Relaxed structures from a DFT study of Cd at the Σ9 (221)[1-10] symmetric tilt grain boundary in fcc Al

They can include metastable forms and reference structures, such as a clean host or a free molecule. Learned potentials proposed many of the starting structures, and made any amorphous part.

A periodic cell (Al159Cd), relaxed in r2SCAN with the first 24 atoms held:
160
Lattice="5.6493 8.4739 0 -5.6493 8.4739 0 0 0 27.4656" pbc="T T T"
Al -1.412 5.202 0.599
Al 1.412 5.202 0.599
Al -1.412 13.676 0.599
Al 1.412 13.676 0.599
Al -2.824 7.484 1.236
Al 0 7.484 1.236
Al 2.824 7.484 1.236
Al 0 15.958 1.236
Al -4.237 9.915 1.793
Al -1.412 9.915 1.793
Al 1.412 9.915 1.793
Al 4.237 9.915 1.793
Al -2.824 5.678 25.673
Al 0 5.678 25.673
Al 2.824 5.678 25.673
Al 0 14.152 25.673
Al -1.412 3.247 26.23
Al 1.412 3.247 26.23
Al -1.412 11.721 26.23
Al 1.412 11.721 26.23
Al 0 0.965 26.867
Al -2.825 9.439 26.867
Al 0 9.439 26.867
Al 2.825 9.439 26.867
Al -0.003 3.747 2.506
Al -2.825 12.219 2.5
Al 0 12.222 2.505
Al 2.823 12.222 2.506
Al -1.415 6.109 3.244
Al 1.41 6.112 3.24
Al -1.413 14.585 3.24
Al 1.412 14.583 3.245
Al -0.002 0.019 3.838
Al -2.827 8.491 3.841
Al -0.003 8.494 3.836
Al 2.822 8.494 3.837
Al 1.41 2.348 4.516
Al -1.417 2.35 4.519
Al -1.417 10.823 4.517
Al 1.409 10.825 4.519
Al -2.829 4.694 5.2
Al -0.005 4.694 5.198
Al 2.82 4.688 5.179
Al -0.004 13.169 5.197
Al 1.404 7.08 5.85
Al 4.23 7.079 5.85
Al -4.244 7.075 5.86
Al -1.421 7.076 5.86
Al -0.004 0.955 6.51
Al -2.835 9.425 6.517
Al -0.015 9.431 6.506
Al 2.816 9.429 6.515
Al -1.424 3.298 7.2
Al 1.4 3.296 7.193
Al -1.421 11.769 7.193
Al 1.404 11.772 7.199
Al 2.813 5.629 7.801
Al -2.836 5.647 7.86
Al -0.014 5.646 7.857
Al -0.01 14.122 7.86
Al -4.245 8.031 8.519
Al -1.433 8.034 8.52
Al 1.374 8.052 8.489
Al 4.25 8.052 8.482
Al -0.016 1.895 9.193
Al -2.84 10.375 9.192
Al -0.011 10.368 9.195
Al 2.812 10.366 9.203
Al -1.434 4.228 9.88
Al 1.37 4.193 9.876
Al -1.403 12.67 9.876
Al 1.401 12.704 9.878
Al -2.841 6.618 10.479
Al -0.063 6.616 10.482
Cd 2.807 6.602 10.456
Al 0.031 15.084 10.481
Al -4.25 8.992 11.216
Al -1.432 8.989 11.216
Al 1.377 9.015 11.245
Al 4.239 9.022 11.249
Al -0.012 2.831 11.928
Al -2.842 11.301 11.921
Al -0.021 11.304 11.926
Al 2.809 11.305 11.925
Al -1.433 5.24 12.507
Al 1.401 13.714 12.505
Al 1.374 5.225 12.564
Al -1.41 13.699 12.56
Al -2.842 7.519 13.116
Al -0.02 7.522 13.119
Al -0.018 15.993 13.121
Al 2.802 7.527 13.161
Al -1.42 3.249 14.32
Al 1.407 3.225 14.335
Al -1.425 11.7 14.337
Al 1.402 11.723 14.321
Al -0.015 0.963 14.984
Al -2.835 9.429 14.984
Al -0.007 9.437 14.983
Al 2.814 9.45 14.997
Al -4.253 7.004 15.509
Al -1.427 7.004 15.507
Al 1.395 7.011 15.526
Al 4.223 7.011 15.526
Al -2.835 4.705 16.235
Al -0.007 4.705 16.234
Al 2.813 4.704 16.236
Al -0.014 13.178 16.235
Al -1.422 2.348 16.985
Al 1.402 2.341 16.986
Al -1.425 10.816 16.986
Al 1.399 10.822 16.986
Al -2.835 8.436 17.579
Al -0.011 8.438 17.58
Al 2.814 8.439 17.585
Al -0.01 16.912 17.581
Al -1.419 6.108 18.254
Al 1.404 6.105 18.258
Al -1.422 14.579 18.258
Al 1.402 14.58 18.254
Al -0.009 3.766 18.934
Al -2.835 12.239 18.934
Al -0.011 12.24 18.934
Al 2.815 12.241 18.934
Al -4.245 9.864 19.606
Al -1.422 9.865 19.605
Al 1.403 9.866 19.604
Al 4.23 9.864 19.605
Al -2.832 7.516 20.263
Al -0.006 7.516 20.264
Al 2.818 7.516 20.265
Al -0.007 15.991 20.264
Al -1.418 5.171 20.936
Al 1.407 5.17 20.936
Al -1.419 13.642 20.937
Al 1.406 13.644 20.936
Al -0.003 2.819 21.597
Al -2.829 11.294 21.597
Al -0.003 11.295 21.596
Al 2.821 11.294 21.597
Al -4.24 8.921 22.266
Al -1.413 8.922 22.266
Al 1.41 8.92 22.267
Al 4.235 8.919 22.266
Al -2.829 6.58 22.94
Al -0.003 6.58 22.941
Al 2.821 6.579 22.942
Al -0.004 15.054 22.941
Al -1.414 4.247 23.623
Al 1.41 4.245 23.623
Al -1.414 12.72 23.623
Al 1.41 12.72 23.623
Al 0 1.869 24.22
Al -2.824 10.343 24.219
Al 0.001 10.343 24.22
Al 2.825 10.344 24.22
Al -4.238 7.98 24.959
Al -1.413 7.981 24.958
Al 1.411 7.981 24.958
Al 4.236 7.98 24.957

A slab (Al159Cd), relaxed in r2SCAN with the first 24 atoms held:
160
Lattice="5.6493 8.4739 0 -5.6493 8.4739 0 0 0 38.99" pbc="T T F"
Al -2.827 5.669 17.709
Al -0.002 5.669 17.709
Al 2.822 5.669 17.709
Al -0.002 14.143 17.709
Al -1.415 3.232 18.261
Al 1.41 3.232 18.261
Al -1.415 11.706 18.261
Al 1.41 11.706 18.261
Al -0.002 0.945 18.905
Al -2.827 9.419 18.905
Al -0.002 9.419 18.905
Al 2.822 9.419 18.905
Al -1.415 5.182 20.089
Al 1.41 5.182 20.089
Al -1.415 13.656 20.089
Al 1.41 13.656 20.089
Al -2.827 7.469 20.733
Al -0.002 7.469 20.733
Al 2.822 7.469 20.733
Al -0.002 15.943 20.733
Al -4.239 9.906 21.285
Al -1.415 9.906 21.285
Al 1.41 9.906 21.285
Al 4.234 9.906 21.285
Al -1.431 3.166 6.33
Al 1.393 3.165 6.329
Al -1.431 11.64 6.329
Al 1.393 11.639 6.33
Al -0.02 0.864 6.953
Al -2.844 9.338 6.952
Al -0.02 9.338 6.952
Al 2.805 9.338 6.954
Al -4.253 7.047 7.58
Al -1.428 7.047 7.579
Al 1.397 7.047 7.579
Al 4.221 7.047 7.58
Al -2.839 4.736 8.174
Al -0.014 4.736 8.174
Al 2.81 4.736 8.173
Al -0.014 13.21 8.174
Al -1.429 2.357 8.957
Al 1.395 2.357 8.957
Al -1.43 10.831 8.956
Al 1.395 10.831 8.957
Al -2.837 8.476 9.611
Al -0.012 8.476 9.611
Al 2.812 8.476 9.611
Al 5.637 8.476 9.611
Al -1.422 6.115 10.248
Al 1.402 6.115 10.247
Al -1.423 14.589 10.247
Al 1.402 14.589 10.248
Al -0.011 3.774 10.909
Al -2.836 12.248 10.909
Al -0.011 12.248 10.909
Al 2.814 12.248 10.91
Al -4.25 9.884 11.627
Al -1.425 9.883 11.627
Al 1.399 9.883 11.627
Al 4.224 9.883 11.627
Al -2.833 7.517 12.273
Al -0.009 7.516 12.273
Al 2.816 7.516 12.273
Al -0.009 15.991 12.273
Al -1.42 5.166 12.944
Al 1.404 5.166 12.944
Al -1.421 13.64 12.943
Al 1.404 13.639 12.943
Al -0.004 2.833 13.628
Al -2.829 11.307 13.628
Al -0.004 11.307 13.628
Al 2.82 11.307 13.628
Al -4.24 8.924 14.278
Al -1.415 8.923 14.278
Al 1.409 8.923 14.278
Al 4.234 8.924 14.278
Al -2.828 6.584 14.953
Al -0.003 6.584 14.953
Al 2.821 6.584 14.953
Al -0.004 15.058 14.953
Al -1.416 4.25 15.65
Al 1.409 4.249 15.649
Al -1.416 12.723 15.649
Al 1.408 12.723 15.65
Al -0.004 1.865 16.247
Al -2.829 10.339 16.247
Al -0.004 10.339 16.247
Al 2.82 10.339 16.247
Al -4.239 7.97 16.985
Al -1.414 7.971 16.985
Al 1.41 7.97 16.985
Al 4.235 7.97 16.985
Al 0 3.733 22.007
Al -2.826 12.207 22.01
Al -0.002 12.209 22.01
Al 2.824 12.208 22.009
Al -1.416 6.101 22.748
Al 1.408 6.102 22.748
Al -1.416 14.576 22.749
Al 1.408 14.575 22.748
Al -0.003 0.01 23.344
Al -2.828 8.484 23.343
Al -0.003 8.485 23.345
Al 2.822 8.484 23.346
Al -1.414 2.345 24.041
Al 1.41 2.346 24.043
Al -1.415 10.82 24.041
Al 1.41 10.82 24.04
Al -2.825 4.685 24.715
Al -0.001 4.685 24.717
Al 2.823 4.687 24.719
Al -0.001 13.16 24.716
Al -4.24 7.068 25.367
Al -1.416 7.069 25.367
Al 1.409 7.068 25.369
Al 4.234 7.067 25.369
Al -0.005 0.926 26.05
Al -2.832 9.4 26.049
Al 2.817 9.4 26.047
Al -0.007 9.401 26.05
Al -1.419 3.276 26.72
Al 1.407 3.279 26.721
Al -1.42 11.752 26.72
Al 1.406 11.75 26.72
Al -2.836 5.645 27.366
Al -0.01 5.643 27.371
Al 2.813 5.648 27.378
Al -0.012 14.117 27.369
Al -4.248 8.007 28.09
Al -1.418 8.007 28.089
Al 1.403 8.007 28.081
Al 4.229 8.008 28.082
Al -0.009 1.875 28.743
Al -2.833 10.345 28.736
Al -0.007 10.349 28.745
Al 2.817 10.35 28.742
Al -1.42 4.235 29.382
Al 1.404 4.231 29.379
Al -1.422 12.705 29.381
Al 1.403 12.709 29.381
Al -2.838 6.585 30.034
Al -0.012 6.589 30.048
Al -0.018 15.062 30.048
Al 2.811 6.597 30.053
Al -4.249 8.964 30.816
Al -1.424 8.964 30.815
Al 1.399 8.963 30.814
Al 4.228 8.964 30.817
Al -0.012 2.801 31.409
Al -2.838 11.267 31.4
Al -0.013 11.274 31.408
Al 2.812 11.272 31.41
Al -1.432 5.088 32.035
Al 1.389 5.086 32.034
Al -1.42 13.559 32.036
Al 1.401 13.562 32.035
Al -2.838 7.389 32.658
Al -0.056 7.395 32.683
Al 0.027 15.868 32.684
Cd 2.808 7.467 32.968

A slab (Al160Cd), relaxed in r2SCAN with the first 24 atoms held:
161
Lattice="5.6493 8.4739 0 -5.6493 8.4739 0 0 0 38.99" pbc="T T F"
Al -2.827 5.669 17.709
Al -0.002 5.669 17.709
Al 2.822 5.669 17.709
Al -0.002 14.143 17.709
Al -1.415 3.232 18.261
Al 1.41 3.232 18.261
Al -1.415 11.706 18.261
Al 1.41 11.706 18.261
Al -0.002 0.945 18.905
Al -2.827 9.419 18.905
Al -0.002 9.419 18.905
Al 2.822 9.419 18.905
Al -1.415 5.182 20.089
Al 1.41 5.182 20.089
Al -1.415 13.656 20.089
Al 1.41 13.656 20.089
Al -2.827 7.469 20.733
Al -0.002 7.469 20.733
Al 2.822 7.469 20.733
Al -0.002 15.943 20.733
Al -4.239 9.906 21.285
Al -1.415 9.906 21.285
Al 1.41 9.906 21.285
Al 4.234 9.906 21.285
Al -1.429 3.164 6.327
Al 1.395 3.165 6.326
Al -1.43 11.639 6.328
Al 1.395 11.638 6.328
Al -0.017 0.861 6.947
Al -2.843 9.336 6.947
Al -0.019 9.336 6.947
Al 2.806 9.336 6.95
Al -4.251 7.045 7.576
Al -1.427 7.046 7.576
Al 1.398 7.046 7.576
Al 4.223 7.045 7.577
Al -2.837 4.734 8.174
Al -0.013 4.735 8.172
Al 2.812 4.735 8.171
Al -0.013 13.208 8.174
Al -1.428 2.355 8.954
Al 1.397 2.355 8.954
Al -1.428 10.828 8.954
Al 1.396 10.828 8.954
Al -2.835 8.474 9.607
Al -0.011 8.475 9.608
Al 2.814 8.474 9.609
Al 5.639 8.474 9.607
Al -1.421 6.114 10.247
Al 1.404 6.115 10.245
Al -1.421 14.589 10.246
Al 1.404 14.588 10.246
Al -0.008 3.773 10.907
Al -2.834 12.247 10.907
Al -0.009 12.247 10.907
Al 2.816 12.246 10.908
Al -4.248 9.881 11.625
Al -1.425 9.882 11.625
Al 1.4 9.884 11.626
Al 4.225 9.883 11.626
Al -2.832 7.515 12.271
Al -0.007 7.517 12.272
Al 2.818 7.516 12.272
Al -0.007 15.99 12.27
Al -1.418 5.165 12.943
Al 1.406 5.165 12.943
Al -1.419 13.639 12.942
Al 1.405 13.638 12.941
Al -0.002 2.832 13.627
Al -2.827 11.305 13.626
Al -0.002 11.306 13.627
Al 2.822 11.306 13.628
Al -4.238 8.923 14.277
Al -1.414 8.923 14.277
Al 1.411 8.923 14.277
Al 4.235 8.923 14.278
Al -2.827 6.583 14.952
Al -0.003 6.584 14.953
Al 2.822 6.584 14.953
Al -0.002 15.057 14.951
Al -1.415 4.249 15.65
Al 1.41 4.249 15.648
Al -1.415 12.723 15.648
Al 1.409 12.722 15.65
Al -0.003 1.865 16.246
Al -2.828 10.339 16.245
Al -0.003 10.337 16.246
Al 2.821 10.338 16.245
Al -4.238 7.97 16.985
Al -1.413 7.969 16.984
Al 1.411 7.971 16.983
Al 4.235 7.97 16.984
Al -0.002 3.731 22.008
Al -2.828 12.206 22.009
Al -0.004 12.206 22.009
Al 2.822 12.207 22.01
Al -1.417 6.1 22.748
Al 1.408 6.096 22.748
Al -1.417 14.574 22.748
Al 1.408 14.573 22.744
Al -0.006 0.01 23.342
Al -2.829 8.485 23.342
Al -0.006 8.483 23.343
Al 2.82 8.482 23.344
Al -1.418 2.342 24.037
Al 1.407 2.345 24.043
Al -1.417 10.817 24.038
Al 1.407 10.817 24.039
Al -2.83 4.681 24.714
Al -0.007 4.682 24.714
Al 2.821 4.682 24.715
Al -0.004 13.156 24.715
Al -4.241 7.064 25.358
Al -1.417 7.064 25.37
Al 1.408 7.063 25.367
Al 4.231 7.066 25.372
Al -0.008 9.403 26.049
Al 2.813 9.404 26.048
Al -0.012 0.931 26.05
Al -2.833 9.404 26.05
Al -1.426 3.279 26.718
Al 1.401 3.274 26.722
Al -1.42 11.754 26.72
Al 1.402 11.76 26.729
Al -2.839 5.642 27.378
Al -0.01 5.634 27.365
Al 2.806 5.635 27.364
Al -0.016 14.117 27.379
Al -4.25 7.997 28.053
Al -1.421 8.004 28.075
Al 1.4 8.001 28.071
Al 4.22 8.004 28.078
Al -0.021 1.882 28.744
Al -2.829 10.355 28.746
Al -0.008 10.352 28.741
Al 2.808 10.353 28.74
Al -1.425 4.228 29.386
Al 1.398 4.207 29.412
Al -1.43 12.704 29.387
Al 1.395 12.72 29.399
Al -2.828 6.582 30.042
Al -0.011 6.585 30.024
Al 2.797 6.584 30.027
Al -0.036 15.055 30.044
Al -4.251 8.91 30.673
Al -1.408 8.972 30.795
Al 1.395 8.983 30.8
Al 4.201 8.97 30.799
Al -0.005 11.303 31.423
Al 2.794 11.303 31.423
Al -0.045 2.794 31.47
Al -2.815 11.264 31.475
Al -1.429 5.112 32.049
Al 1.389 5.098 32.036
Al -1.44 13.586 32.053
Al 1.392 13.637 32.079
Al 0.001 7.408 32.644
Al 2.776 7.407 32.647
Al -2.791 7.438 32.694
Al -0.078 15.908 32.702
Cd -4.266 9.76 33.465

A slab (Al159Cd), relaxed in r2SCAN with the first 24 atoms held:
160
Lattice="5.6493 8.4739 0 -5.6493 8.4739 0 0 0 38.99" pbc="T T F"
Al -2.827 5.669 17.709
Al -0.002 5.669 17.709
Al 2.822 5.669 17.709
Al -0.002 14.143 17.709
Al -1.415 3.232 18.261
Al 1.41 3.232 18.261
Al -1.415 11.706 18.261
Al 1.41 11.706 18.261
Al -0.002 0.945 18.905
Al -2.827 9.419 18.905
Al -0.002 9.419 18.905
Al 2.822 9.419 18.905
Al -1.415 5.182 20.089
Al 1.41 5.182 20.089
Al -1.415 13.656 20.089
Al 1.41 13.656 20.089
Al -2.827 7.469 20.733
Al -0.002 7.469 20.733
Al 2.822 7.469 20.733
Al -0.002 15.943 20.733
Al -4.239 9.906 21.285
Al -1.415 9.906 21.285
Al 1.41 9.906 21.285
Al 4.234 9.906 21.285
Al -1.431 3.165 6.33
Al 1.394 3.164 6.329
Al -1.43 11.639 6.329
Al 1.394 11.639 6.329
Al -0.019 0.863 6.953
Al -2.844 9.338 6.954
Al -0.019 9.337 6.952
Al 2.805 9.337 6.952
Al -4.252 7.047 7.581
Al -1.428 7.047 7.581
Al 1.397 7.046 7.58
Al 4.222 7.046 7.579
Al -2.838 4.735 8.174
Al -0.014 4.736 8.174
Al 2.811 4.736 8.173
Al -0.014 13.209 8.174
Al -1.429 2.356 8.957
Al 1.395 2.357 8.956
Al -1.429 10.831 8.956
Al 1.396 10.83 8.956
Al -2.837 8.476 9.612
Al -0.012 8.476 9.611
Al 2.813 8.475 9.611
Al 5.637 8.476 9.611
Al -1.422 6.115 10.248
Al 1.403 6.115 10.247
Al -1.422 14.589 10.247
Al 1.403 14.59 10.248
Al -0.01 3.774 10.909
Al -2.835 12.248 10.909
Al -0.011 12.248 10.909
Al 2.814 12.248 10.909
Al -4.25 9.883 11.627
Al -1.425 9.883 11.627
Al 1.4 9.883 11.627
Al 4.224 9.883 11.627
Al -2.833 7.517 12.274
Al -0.008 7.516 12.273
Al 2.817 7.516 12.273
Al -0.008 15.99 12.273
Al -1.42 5.165 12.943
Al 1.405 5.165 12.943
Al -1.42 13.639 12.944
Al 1.404 13.639 12.944
Al -0.003 2.833 13.628
Al -2.828 11.307 13.628
Al -0.003 11.307 13.628
Al 2.821 11.306 13.628
Al -4.239 8.924 14.278
Al -1.415 8.923 14.278
Al 1.41 8.923 14.278
Al 4.235 8.923 14.278
Al -2.828 6.584 14.953
Al -0.003 6.584 14.953
Al 2.822 6.584 14.953
Al -0.003 15.058 14.953
Al -1.416 4.249 15.649
Al 1.409 4.249 15.65
Al -1.416 12.723 15.65
Al 1.408 12.723 15.65
Al -0.004 1.865 16.247
Al -2.829 10.339 16.246
Al -0.004 10.339 16.246
Al 2.821 10.338 16.247
Al -4.238 7.971 16.985
Al -1.414 7.97 16.985
Al 1.411 7.97 16.985
Al 4.235 7.97 16.985
Al -0.002 3.733 22.008
Al -2.827 12.206 22.009
Al -0.003 12.206 22.006
Al 2.823 12.206 22.006
Al -1.417 6.102 22.746
Al 1.408 6.103 22.747
Al -1.417 14.577 22.748
Al 1.408 14.575 22.746
Al -0.004 0.013 23.345
Al -2.829 8.486 23.345
Al -0.004 8.488 23.344
Al 2.821 8.486 23.346
Al -1.416 2.347 24.04
Al 1.41 2.347 24.041
Al -1.417 10.82 24.041
Al 1.41 10.821 24.041
Al -2.827 4.684 24.715
Al -0.002 4.686 24.715
Al 2.823 4.688 24.709
Al -0.001 13.16 24.715
Al -4.241 7.072 25.361
Al -1.416 7.07 25.363
Al 1.407 7.069 25.368
Al 4.234 7.07 25.367
Al -0.008 0.93 26.052
Al -2.832 9.407 26.058
Al -0.008 9.403 26.052
Al 2.817 9.402 26.053
Al -1.419 3.276 26.718
Al 1.406 3.279 26.713
Al -1.42 11.755 26.713
Al 1.404 11.752 26.719
Al -2.835 5.646 27.361
Al -0.007 5.64 27.366
Al 2.814 5.651 27.36
Al -0.015 14.114 27.368
Al -4.246 8.009 28.075
Al -1.42 8.01 28.076
Al 1.405 8.011 28.087
Al 4.23 8.01 28.088
Al -0.005 1.882 28.747
Al 2.817 10.348 28.747
Al -0.011 10.358 28.75
Al -2.833 10.363 28.764
Al -1.426 4.239 29.373
Al 1.412 4.231 29.387
Al -1.428 12.705 29.384
Al 1.408 12.715 29.372
Al -2.841 6.596 30.032
Al -0.015 6.587 30.027
Al 2.812 6.581 30.038
Al -0.012 15.062 30.024
Al -4.258 8.949 30.787
Al -1.411 8.952 30.787
Al 1.403 8.967 30.819
Al 4.224 8.965 30.819
Al -0.038 2.814 31.404
Al 0.016 11.288 31.403
Al 2.813 11.281 31.408
Al -1.441 5.105 32.031
Al 1.377 5.118 32.035
Cd -2.835 11.13 31.973
Al -1.407 13.595 32.032
Al 1.413 13.582 32.03
Al -2.839 7.427 32.663
Al -0.018 7.402 32.664
Al 2.811 7.405 32.664
Al -0.011 15.881 32.663

A slab (Al159Cd), relaxed in r2SCAN with the first 24 atoms held:
160
Lattice="5.6493 8.4739 0 -5.6493 8.4739 0 0 0 38.99" pbc="T T F"
Al -2.827 5.669 17.709
Al -0.002 5.669 17.709
Al 2.822 5.669 17.709
Al -0.002 14.143 17.709
Al -1.415 3.232 18.261
Al 1.41 3.232 18.261
Al -1.415 11.706 18.261
Al 1.41 11.706 18.261
Al -0.002 0.945 18.905
Al -2.827 9.419 18.905
Al -0.002 9.419 18.905
Al 2.822 9.419 18.905
Al -1.415 5.182 20.089
Al 1.41 5.182 20.089
Al -1.415 13.656 20.089
Al 1.41 13.656 20.089
Al -2.827 7.469 20.733
Al -0.002 7.469 20.733
Al 2.822 7.469 20.733
Al -0.002 15.943 20.733
Al -4.239 9.906 21.285
Al -1.415 9.906 21.285
Al 1.41 9.906 21.285
Al 4.234 9.906 21.285
Al -1.431 3.165 6.33
Al 1.394 3.164 6.33
Al -1.43 11.639 6.33
Al 1.393 11.638 6.33
Al -0.019 0.862 6.952
Al -2.844 9.336 6.952
Al -0.019 9.337 6.953
Al 2.805 9.337 6.953
Al -4.252 7.046 7.579
Al -1.428 7.046 7.58
Al 1.397 7.046 7.58
Al 4.222 7.045 7.579
Al -2.838 4.735 8.174
Al -0.014 4.735 8.174
Al 2.811 4.735 8.174
Al -0.014 13.209 8.174
Al -1.429 2.356 8.957
Al 1.396 2.356 8.956
Al -1.429 10.83 8.956
Al 1.396 10.83 8.957
Al -2.836 8.474 9.611
Al -0.011 8.475 9.611
Al 2.813 8.475 9.611
Al 5.638 8.474 9.611
Al -1.422 6.114 10.248
Al 1.403 6.114 10.247
Al -1.422 14.588 10.247
Al 1.403 14.588 10.247
Al -0.01 3.773 10.909
Al -2.835 12.247 10.909
Al -0.01 12.247 10.909
Al 2.814 12.247 10.909
Al -4.249 9.883 11.627
Al -1.425 9.882 11.627
Al 1.4 9.882 11.627
Al 4.225 9.883 11.627
Al -2.833 7.515 12.273
Al -0.008 7.515 12.273
Al 2.817 7.516 12.273
Al -0.008 15.99 12.273
Al -1.42 5.165 12.944
Al 1.405 5.165 12.943
Al -1.42 13.638 12.944
Al 1.405 13.639 12.944
Al -0.003 2.832 13.628
Al -2.828 11.306 13.628
Al -0.003 11.306 13.628
Al 2.821 11.306 13.628
Al -4.239 8.923 14.278
Al -1.414 8.923 14.278
Al 1.41 8.922 14.278
Al 4.235 8.923 14.278
Al -2.827 6.583 14.953
Al -0.003 6.583 14.953
Al 2.822 6.584 14.953
Al -0.002 15.058 14.953
Al -1.416 4.249 15.649
Al 1.409 4.248 15.65
Al -1.415 12.723 15.65
Al 1.409 12.722 15.65
Al -0.004 1.865 16.247
Al -2.828 10.338 16.247
Al -0.004 10.338 16.247
Al 2.821 10.339 16.246
Al -4.239 7.97 16.985
Al -1.414 7.97 16.985
Al 1.411 7.97 16.984
Al 4.235 7.97 16.985
Al -0.002 3.733 22.009
Al -2.828 12.207 22.007
Al -0.003 12.207 22.008
Al 2.822 12.208 22.008
Al -1.418 6.101 22.746
Al 1.408 6.101 22.749
Al -1.417 14.575 22.749
Al 1.406 14.576 22.747
Al -0.004 0.013 23.346
Al -2.829 8.486 23.343
Al -0.004 8.486 23.343
Al 2.819 8.487 23.346
Al -1.416 2.346 24.043
Al 1.408 2.347 24.043
Al -1.416 10.82 24.041
Al 1.409 10.822 24.041
Al -2.828 4.685 24.715
Al -0.004 4.686 24.716
Al 2.822 4.686 24.716
Al -0.004 13.159 24.717
Al -4.242 7.071 25.365
Al -1.418 7.068 25.364
Al 1.406 7.07 25.369
Al 4.231 7.072 25.364
Al -2.833 9.405 26.046
Al -0.01 9.404 26.048
Al -0.009 0.928 26.053
Al 2.813 9.402 26.055
Al -1.422 3.279 26.723
Al 1.402 3.28 26.723
Al -1.422 11.761 26.728
Al 1.402 11.755 26.722
Al -2.839 5.644 27.368
Al -0.012 5.643 27.366
Al 2.812 5.646 27.361
Al -0.014 14.122 27.365
Al -4.252 8.004 28.087
Al -1.423 8.007 28.076
Al 1.405 8.004 28.088
Al 4.228 8.013 28.086
Al -0.01 1.877 28.749
Al -2.835 10.349 28.731
Al -0.009 10.35 28.731
Al 2.815 10.352 28.749
Al -1.423 4.237 29.384
Al 1.407 4.238 29.388
Al -1.424 12.718 29.398
Al 1.395 12.712 29.389
Al -2.84 6.596 30.03
Al -0.019 6.596 30.03
Al 2.813 6.582 30.048
Al -0.025 15.055 30.049
Al -4.247 8.969 30.805
Al -1.427 8.961 30.793
Al 1.397 8.969 30.805
Al 4.224 8.961 30.828
Al -0.018 2.805 31.414
Al -2.851 11.258 31.396
Al -0.001 11.259 31.392
Al 2.814 11.28 31.413
Al -1.43 5.103 32.036
Al 1.367 5.111 32.036
Al 1.422 13.584 32.036
Cd -1.427 13.421 32.568
Al -2.83 7.42 32.66
Al -0.031 7.418 32.661
Al 2.779 7.43 32.669
Al 0.012 15.909 32.668
